Relaxed point defects in SbMgLi (P42/mmc)

Each is one defect in a periodic cell, named by the atoms that it adds and removes. Nearby atoms may have rearranged, and its site needn't be the most stable one. Unless it was free, the lattice is the bulk crystal's, which may come from another functional.

One interstitial H atom (HLi8Mg8Sb8, net moment 1 μB), relaxed in r2SCAN+rVV10 with the lattice free:
25
Lattice="-4.6418 -4.7153 -0.0001 -4.656 4.7294 0.0003 -13.9465 0.0207 -13.2382" pbc="T T T"
Sb -18.494 -4.587 -13.23
Sb -18.58 -0.04 -13.23
H -19.872 2.896 -13.233
Li -20.909 -0.008 -11.594
Li -16.268 -0.012 -11.646
Mg -18.709 2.358 -11.619
Mg -18.628 -2.301 -11.488
Sb -16.303 -2.358 -9.889
Sb -16.36 2.36 -9.939
Mg -16.323 0.014 -8.315
Mg -11.676 -0.019 -8.313
Li -13.996 -2.361 -8.184
Li -14.008 2.36 -8.184
Sb -13.999 0 -6.61
Sb -9.35 -0.007 -6.612
Li -9.347 -2.368 -5.039
Li -9.359 2.353 -5.038
Mg -11.674 0.007 -4.906
Mg -7.027 -0.026 -4.908
Sb -7.055 -2.377 -3.282
Sb -7.013 2.35 -3.334
Mg -4.681 -2.322 -1.733
Li -6.962 -0.029 -1.627
Li -2.32 -0.033 -1.574
Mg -4.762 2.336 -1.603
